Relaxed structures: amorphous Hf58Ge30Si12 oxide

A learned potential made each cell by melting and quenching, and DFT then relaxed it at 0 K.

A cell of the glass, with its volume free (Ge10Hf19O66Si4), relaxed in r2SCAN+rVV10:
99
Lattice="10.8587 0 0 0 10.8587 0 0 0 10.8587" pbc="T T T"
O 7.724 4.801 0.022
O 2.248 6.281 0.341
O 3.529 2.957 0.469
O 6.716 0.628 0.735
Ge 4.638 4.281 0.732
Hf 3.035 9.408 0.922
O 10.003 10.852 0.907
Hf 4.794 1.425 1.044
O 6.004 3.201 1.109
O 9.274 8.26 1.256
Hf 8.012 9.908 1.345
Hf 7.744 4.078 1.837
O 0.232 6.445 1.765
O 1.873 1.131 1.947
O 3.786 7.815 2.143
O 6.471 8.839 2.135
O 4.442 10.5 2.07
O 9.363 3.037 2.238
O 4.277 5.087 2.315
Hf 2.263 5.918 2.334
O 1.6 9.356 2.329
Hf 0.312 0.121 2.532
O 8.268 5.837 2.453
Ge 9.527 6.993 2.467
O 1.768 4.125 2.875
Si 5.238 8.129 2.936
O 8.74 0.015 3.017
O 4.419 1.966 3.039
Hf 2.452 2.348 3.452
O 6.606 3.976 3.618
O 5.825 6.8 3.623
O 0.397 1.781 3.891
Ge 10.024 3.011 3.856
Ge 5.333 5.177 3.951
Hf 4.928 0.191 4.094
O 1.783 6.907 4.118
O 9.825 7.358 4.13
Hf 2.399 8.889 4.183
O 4.505 8.979 4.176
O 2.891 0.216 4.323
O 0.361 9.854 4.269
Ge 8 0.425 4.561
O 6.51 1.496 4.601
O 10.236 4.573 4.57
O 8.764 2.219 4.831
O 6.705 9.984 4.803
O 3.952 4.739 4.909
Hf 0.159 6.238 5.266
O 2.67 2.41 5.566
Hf 7.038 3.206 5.63
O 6.458 5.158 5.723
Ge 10.601 10.121 5.875
O 8.904 10.549 5.884
O 2.328 9.292 6.037
O 4.749 0.229 6.32
Hf 2.592 0.39 6.369
O 1.485 5.024 6.394
O 5.894 7.573 6.537
O 10.727 8.446 6.482
O 0.644 0.534 6.616
Hf 3.34 3.992 6.68
O 5.376 2.848 6.797
Hf 6.563 9.401 6.813
Si 6.036 6.061 7.049
O 9.998 6.138 7.146
O 8.231 3.075 7.284
O 4.64 5.39 7.601
O 8.107 8.518 7.574
Ge 5.273 1.323 7.738
Ge 9.632 7.804 7.714
O 6.96 0.579 7.814
O 3.579 7.649 7.86
O 3.354 1.755 8.043
O 7.215 5.796 8.142
O 9.658 0.653 8.325
Si 9.199 2.162 8.289
Hf 0.654 4.985 8.276
O 5.312 9.629 8.422
O 2.74 10.191 8.383
O 10.264 3.382 8.574
O 2.534 4.387 8.634
Si 3.865 8.983 8.665
O 1.379 6.725 8.925
Hf 8.438 4.665 9.168
Hf 3.399 6.237 9.267
O 10.164 8.42 9.259
Ge 2.58 0.846 9.387
O 5.512 1.555 9.543
O 8.231 2.304 9.665
Ge 7.17 0.808 9.757
O 0.95 1.057 9.763
O 10.073 5.716 9.753
Hf 10.429 10.411 9.884
O 8.207 10.224 10.113
O 3.778 8.366 10.197
O 4.867 5.492 10.416
O 3.531 0.269 10.715
Hf 0.417 7.224 10.652
O 1.175 9.168 10.703

A cell of the glass, with its volume free (Ge10Hf19O66Si4), relaxed in r2SCAN+rVV10:
99
Lattice="11.101 0 0 0 11.101 0 0 0 11.101" pbc="T T T"
Hf 9.878 6.476 0.392
O 2.836 0.954 0.476
O 2.72 5.881 0.538
Si 2.851 2.562 0.615
O 10.074 8.518 0.552
O 8.018 6.052 0.74
O 5.335 9.91 0.684
Hf 3.261 10.138 0.708
Si 3.895 6.898 0.925
O 1.445 3.128 1.246
O 4.182 3.027 1.437
Ge 6.925 10.064 1.381
Hf 10.559 10.215 1.637
O 3.349 8.194 1.749
O 5.009 6.147 1.844
O 1.382 9.795 1.923
O 8.482 10.781 1.872
O 10.731 5.776 2.029
Hf 6.854 6.688 2.172
O 7.238 8.631 2.498
O 0.028 0.878 2.647
O 6.312 11.085 2.922
Hf 0.526 2.889 3.021
O 3.666 10.489 2.997
O 9.594 3.049 3.096
Hf 4.546 3.186 3.336
Hf 2.384 8.9 3.494
Ge 0.044 6.138 3.638
O 2.595 2.705 3.661
O 6.629 3.245 3.74
O 10.036 9.9 3.653
O 7.28 5.952 3.838
O 1.254 7.338 3.823
Hf 7.939 10.191 3.922
Ge 8.309 2.713 4.196
Ge 4.969 10.794 4.173
O 0.727 4.625 4.32
Ge 11.006 0.179 4.375
O 4.631 1.493 4.43
O 4.63 4.934 4.426
O 3.914 7.964 4.438
O 9.736 6.75 4.478
O 8.252 0.989 4.771
O 0.592 1.82 4.833
O 1.453 10.441 4.829
O 6.121 9.619 4.945
Hf 2.596 1.284 5.197
Ge 4.221 6.497 5.244
Hf 6.669 4.777 5.325
O 8.406 3.863 5.521
O 3.872 10.734 5.701
O 8.334 9.516 5.799
O 5.819 6.656 6.047
O 10.334 0.117 6.055
Ge 10.081 7.04 6.165
Hf 1.51 4.745 6.304
O 2.904 6.064 6.279
O 2.53 2.925 6.392
O 10.935 8.512 6.367
O 5.718 3.549 6.664
Hf 6.8 8.459 6.674
O 10.972 5.724 6.819
Hf 8.429 0.23 6.949
O 8.416 6.904 6.878
O 6.412 0.633 7.118
Hf 0.499 10.131 7.219
O 1.981 0.556 7.279
O 8.667 2.144 7.626
Ge 5.8 2.174 7.698
O 5.257 9.122 7.727
Hf 3.87 10.572 7.743
O 2.33 9.182 7.899
O 4.202 1.553 8.193
O 7.907 9.602 8.23
O 1.559 4.225 8.263
Hf 2.318 2.371 8.404
O 9.932 11.078 8.466
Ge 8.104 6.37 8.6
O 8.31 4.666 8.698
O 6.618 7.25 8.672
Si 8.196 3.049 8.878
O 0.127 9.02 8.97
O 6.635 2.672 9.177
O 1.794 6.85 9.159
Si 1.661 8.428 9.232
O 0.771 1.719 9.447
O 9.259 7.265 9.546
Ge 10.281 1.241 9.743
O 4.202 10.267 9.712
Hf 5.711 8.888 9.814
Hf 9.309 9.356 9.764
O 9.15 2.511 10.112
Hf 1.685 5.12 10.128
O 2.894 3.279 10.215
O 10.914 5.165 10.492
O 2.087 9.097 10.598
O 4.694 7.491 10.714
O 7.5 9.398 10.819
O 10.143 11.034 10.909

A cell of the glass, with its volume free (Ge10Hf20O68Si4), relaxed in r2SCAN+rVV10:
102
Lattice="10.9934 0 0 0 10.9934 0 0 0 10.9934" pbc="T T T"
O 10.291 10.484 0.228
Hf 9.401 1.229 0.4
O 8.835 3.434 0.479
Ge 0.673 9.495 0.505
O 3.452 4.611 0.642
Hf 6.375 10.044 0.711
Hf 4.247 6.561 0.777
O 5.491 8.158 1.127
O 1.878 10.731 1.147
O 4.585 0.153 1.21
Hf 1.822 3.533 1.209
O 0.344 5.221 1.182
O 7.86 8.974 1.333
O 0.342 1.895 1.372
O 0.224 8.162 1.497
O 5.401 2.842 1.553
O 8.475 5.863 1.712
O 5.746 5.754 1.966
Si 1.342 0.885 2.222
Ge 8.583 3.976 2.156
Hf 7.131 7.361 2.224
O 3.067 6.963 2.262
O 8.733 1.913 2.367
Hf 10.334 6.619 2.394
Ge 5.074 1.268 2.46
O 2.583 1.908 2.547
O 6.662 0.324 2.576
Ge 5.602 4.212 2.769
O 1.8 4.231 3.134
O 9.951 4.477 3.128
O 7.221 3.909 3.311
Si 8.053 0.824 3.378
O 8.957 7.813 3.428
O 9.079 10.546 3.351
O 0.81 0.099 3.498
O 4.182 4.428 3.704
O 0.589 6.328 3.835
O 4.734 1.796 4.023
Hf 2.646 6.091 3.973
O 6.371 7.678 4.008
Si 9.124 9.199 4.267
Hf 2.978 2.866 4.531
O 7.696 1.41 4.825
Hf 0.079 4.345 4.787
O 0.915 2.492 4.861
O 4.226 9.386 4.909
O 10.526 9.026 5.077
Ge 5.18 7.978 5.197
O 7.928 9.563 5.299
Hf 0.758 0.508 5.449
O 4.337 6.435 5.369
O 2.185 4.681 5.537
O 2.095 7.448 5.467
O 9.433 3.535 5.589
O 2.822 1.123 5.837
Ge 0.458 7.73 5.869
O 10.516 6.106 5.997
Ge 8.784 2.02 6.092
O 9.986 0.768 6.25
O 4.23 3.324 6.204
O 1.554 9.932 6.363
Hf 3.482 10.276 6.541
O 5.913 8.535 6.803
Hf 3.761 5.113 6.936
Ge 7.626 9.097 6.929
O 8.527 7.68 7.235
O 5.203 0.583 7.274
O 7.916 2.193 7.621
Hf 3.724 2.01 7.733
O 1.76 2.642 7.722
O 0.248 7.773 7.699
O 3.459 8.58 7.721
Hf 9.676 6.257 7.832
O 10.433 4.264 7.942
O 5.203 6.218 7.884
O 2.072 5.609 8.065
O 7.868 5.149 8.198
O 7.538 10.224 8.206
Ge 1.134 4.069 8.367
O 2.878 0.252 8.488
O 4.038 3.847 8.661
Hf 6.663 0.971 8.753
Hf 1.964 7.754 8.844
Hf 5.142 8.343 8.833
Ge 6.495 5.868 9.028
Hf 8.696 3.551 9.382
O 6.833 7.523 9.509
O 4.817 1.501 9.603
O 9.77 1.935 9.635
O 6.785 2.961 9.698
O 9.677 5.566 9.935
O 3.743 7.355 9.955
O 5.113 9.981 9.981
O 1.782 9.369 10.106
O 0.974 4.115 10.159
O 0.894 6.825 10.203
Hf 3.289 0.228 10.426
Hf 4.781 3.369 10.474
O 5.712 5.232 10.456
Si 0.15 5.493 10.612
O 7.496 0.467 10.727
O 2.889 2.171 10.922

A cell of the glass, with its volume free (Ge10Hf19O66Si4), relaxed in r2SCAN+rVV10:
99
Lattice="10.8259 0 0 0 10.8259 0 0 0 10.8259" pbc="T T T"
O 5.264 5.47 0.089
Ge 4.048 0.896 0.234
O 0.932 2.918 0.239
O 2.784 6.438 0.185
Hf 0.865 8.124 0.387
Hf 7.667 1.204 0.553
Hf 0.558 0.851 0.671
O 5.577 0.239 0.771
Hf 10.509 4.398 0.758
O 10.688 9.797 0.99
Ge 6.011 9.179 1.124
O 2.675 0.267 1.184
O 8.925 2.858 1.188
O 7.612 10.021 1.241
O 7.047 7.617 1.667
O 2.364 8.207 1.785
Hf 8.968 8.579 1.878
Ge 2.546 6.426 1.99
O 1.161 5.284 2.123
O 10.708 7.614 2.222
O 6.874 2.309 2.303
O 4.852 8.879 2.372
Si 8.18 3.541 2.532
O 9.554 4.753 2.507
O 0.316 1.259 2.565
O 7.019 4.775 2.642
O 3.994 5.832 2.705
Hf 3.339 9.979 2.852
Ge 7.05 6.471 3.034
O 4.347 0.887 3.206
O 9.053 10.045 3.405
O 8.642 7.127 3.519
Hf 10.576 6.131 3.552
O 1.511 9.569 3.648
Hf 5.565 2.187 3.928
O 8.675 3.025 3.98
Hf 0.058 10.816 4.041
O 1.889 6.762 4.134
O 6.596 9.411 4.339
O 5.948 6.828 4.418
O 4.88 4.04 4.692
Hf 3.967 5.818 4.661
Ge 7.976 10.508 4.828
O 3.558 9.528 4.902
O 7.019 1.23 4.992
O 9.489 0.667 5.399
O 1.454 0.776 5.437
Hf 1.814 8.356 5.39
O 10.713 8.95 5.41
O 10.281 5.772 5.465
O 4.256 1.923 5.57
Ge 6.755 8.182 5.616
Hf 8.766 2.549 5.844
O 2.562 4.786 5.986
O 10.756 3.207 6.133
O 3.499 7.28 6.098
Hf 3.631 0.166 6.178
O 8.132 9.304 6.21
O 7.625 4.073 6.306
O 7.856 6.877 6.371
Ge 0.832 1.794 6.719
Hf 4.068 3.541 6.702
O 5.198 5.604 6.717
Hf 0.778 5.283 6.868
O 0.958 7.296 7.009
Hf 9.736 8.118 6.991
Ge 7.076 5.457 7.115
O 5.724 8.162 7.054
O 5.334 10.756 7.051
Si 4.568 7.083 7.281
O 2.458 2.222 7.426
O 2.419 10.073 7.506
O 8.132 1.388 7.585
O 5.587 2.81 7.834
O 10.684 1.279 8.029
O 9.597 6.542 8.33
O 9.829 9.558 8.31
Hf 6.295 0.978 8.365
O 0.856 4.254 8.565
Ge 9.246 0.358 8.709
O 3.674 4.193 8.708
O 3.942 7.022 8.72
O 6.763 5.271 8.78
Si 2.507 10.382 9.087
O 4.066 0.086 9.434
Hf 2.135 3.018 9.387
O 7.576 10.782 9.539
O 1.743 0.904 9.678
Hf 5.483 3.945 9.68
Si 9.57 6.445 9.939
O 1.944 9.132 9.9
O 6.554 2.286 10.145
O 9.604 1.007 10.402
Ge 4.4 6.887 10.418
O 8.947 5.075 10.513
O 5.265 8.419 10.533
O 0.294 6.21 10.551
O 3.886 2.596 10.679
O 9.3 7.843 10.75

A cell of the glass, with its volume free (Ge10Hf19O66Si4), relaxed in r2SCAN+rVV10:
99
Lattice="10.9732 0 0 0 10.9732 0 0 0 10.9732" pbc="T T T"
O 1.391 0.673 0.102
O 5.825 9.237 0.068
O 10.534 6.683 0.193
Hf 1.482 7.352 0.272
O 9.704 2.19 0.576
Hf 7.107 4.86 0.595
O 7.536 7.017 0.574
Hf 5.486 7.479 0.762
Ge 5.978 1.938 0.898
O 3.132 3.564 0.881
Hf 3.042 1.563 1.014
Si 2.018 4.651 1.169
Ge 1.189 10.128 1.265
O 9.264 9.316 1.483
O 0.521 4.22 1.646
O 9.016 5.056 1.618
Hf 9.173 7.375 1.571
O 2.945 10.337 1.693
O 7.277 2.951 1.85
O 2.297 6.067 1.932
O 1.162 8.366 2.006
Ge 8.857 2.178 2.139
O 4.856 1.626 2.227
O 6.049 5.729 2.17
O 0.2 0.036 2.405
O 4.672 8.248 2.5
O 2.348 1.755 2.809
O 8.447 0.635 2.875
Ge 9.621 10.319 2.855
O 10.427 6.563 3.073
Ge 3.649 9.485 3.107
Ge 9.952 4.764 3.226
O 9.756 3.008 3.369
O 7.942 7.548 3.395
Ge 6.964 6.07 3.639
Hf 1.514 6.826 3.75
O 4.702 3.749 3.986
Hf 3.739 2.029 4.124
O 8.424 5.209 4.25
O 2.405 8.771 4.214
O 9.982 9.378 4.284
O 4.111 10.737 4.284
O 0.497 4.832 4.357
O 2.994 5.984 4.712
O 5.805 6.233 4.897
Ge 4.45 5.093 5.064
O 2.306 2.985 5.199
Hf 9.264 7.404 5.153
O 0.796 0.512 5.305
O 0.376 7.511 5.281
Hf 0.819 9.494 5.413
Si 1.112 3.935 5.584
O 4.233 1.382 6.121
O 10.754 3.055 6.259
O 5.538 9.01 6.257
Hf 4.077 10.282 6.341
O 8.317 8.606 6.363
O 9.268 0.596 6.514
O 9.442 5.978 6.5
Ge 10.86 1.27 6.576
O 4.609 4.512 6.691
O 1.413 4.844 6.874
O 2.275 9.698 6.941
O 10.708 9.277 7.174
Hf 9.515 4.4 7.543
O 6.341 6.654 7.566
Si 5.973 8.196 7.599
Hf 8.7 10.075 7.695
Ge 4.25 1.918 7.812
O 7.554 4.183 7.927
O 0.82 0.863 8.093
O 4.473 0.146 8.245
O 5.678 2.734 8.305
Hf 5.646 4.985 8.323
O 4.474 8.276 8.402
O 7.394 0.586 8.479
O 2.934 2.781 8.485
O 6.909 9.149 8.533
O 9.487 2.412 8.64
Hf 0.939 9.741 8.623
Hf 1.862 4.432 8.745
O 3.554 5.736 8.724
O 10.749 5.088 8.907
O 1.866 7.775 8.997
Si 3.424 7.302 9.143
Hf 7.523 2.485 9.224
O 10.029 10.467 9.31
Hf 5.961 10.685 9.755
Hf 10.72 1.42 9.956
O 0.769 3.126 10.016
O 8.494 4.233 10.239
O 5.756 5.84 10.295
O 1.699 5.349 10.646
O 6.055 3.329 10.705
O 0.975 9.256 10.689
O 4.649 1.034 10.768
O 3.592 7.464 10.784
O 7.169 0.992 10.901
Hf 10.379 4.568 10.877

A cell of the glass, with its volume free (Ge10Hf20O68Si4), relaxed in r2SCAN+rVV10:
102
Lattice="11.0143 0 0 0 11.0143 0 0 0 11.0143" pbc="T T T"
O 5.327 2.344 0.114
O 4.011 5.733 0.347
O 9.283 2.97 0.361
Hf 6.953 0.537 0.48
O 9.955 8.615 0.541
O 7.412 7.73 0.629
Ge 9.959 4.467 0.884
O 1.034 6.865 0.886
O 3.073 0.751 1.054
Ge 5.922 8.408 1.214
Hf 2.263 5.207 1.411
Hf 0.727 9 1.446
Hf 1.395 1.794 1.477
O 2.87 3.289 1.614
O 0.502 4.085 1.576
O 0.33 0.009 1.675
O 8.662 0.601 1.658
O 5.716 4.207 1.764
O 6.022 10.051 1.751
O 8.965 5.418 1.913
Hf 4.632 2.438 2.2
O 6.314 1.35 2.309
O 5.382 7.343 2.415
O 2.387 8.751 2.576
O 3.2 5.782 3.048
Hf 9.901 0.265 3.079
Hf 5.418 5.549 3.239
O 8.7 7.651 3.267
O 0.303 1.816 3.444
Si 8.72 6.013 3.393
O 10.885 9.474 3.649
Hf 5.926 10.951 3.71
O 4.232 1.172 3.791
O 7.255 5.598 3.891
O 4.607 3.698 4.003
O 8.046 10.319 3.979
Ge 3.009 8.928 4.152
O 4.622 9.542 4.307
O 1.593 4.111 4.394
O 9.809 5.523 4.475
Ge 8.328 8.692 4.604
Ge 0.962 2.595 4.93
Hf 2.913 5.4 5.099
O 4.9 6.145 5.135
O 1.962 10.089 5.14
O 6.355 1.347 5.162
O 2.588 7.53 5.176
Si 0.186 9.589 5.289
O 7.97 3.417 5.48
O 6.902 8.36 5.54
O 10.519 0.091 5.57
Hf 4.425 2.358 5.552
O 2.35 1.745 5.662
O 9.716 8.653 5.69
O 10.689 2.94 6.043
Hf 9.459 4.504 6.146
Si 7.297 2.164 6.231
Ge 5.768 7.211 6.238
O 3.666 4.022 6.496
O 0.75 8.817 6.708
O 8.369 1.202 6.926
O 1.968 5.872 6.909
Hf 2.615 0.037 6.99
O 4.505 8.11 6.994
O 4.376 0.899 7.11
Ge 9.967 0.526 7.308
O 6.119 2.647 7.261
O 6.654 6.137 7.263
O 9.361 6.35 7.265
Hf 2.53 7.829 7.342
O 0.831 0.51 7.725
Hf 10.057 8.167 7.767
O 8.718 4.124 8.035
O 9.556 10.041 8.086
O 1.407 3.263 8.156
Hf 2.781 4.6 8.312
O 2.889 9.6 8.355
O 10.167 1.737 8.71
Hf 7.871 5.907 8.765
Hf 5.145 1.734 8.945
O 3.311 6.679 8.887
O 0.631 7.458 8.892
Ge 1.025 1.806 8.992
O 2.838 1.104 9.124
O 4.396 3.698 9.197
O 8.679 7.758 9.371
Hf 8.651 2.796 9.516
O 7.166 1.56 9.619
O 5.972 6.298 9.82
O 5.198 0.022 10.061
O 7.419 4.381 10.12
O 1.75 5.047 10.178
Ge 0.568 6.355 10.241
Ge 4.421 6.993 10.158
O 10.024 5.492 10.388
Hf 3.278 10.54 10.398
O 7.841 10.031 10.592
O 0.822 1.973 10.691
Hf 5.567 4.359 10.796
Si 8.534 8.609 10.813
O 4.586 8.552 10.948
O 1.757 9.407 10.898
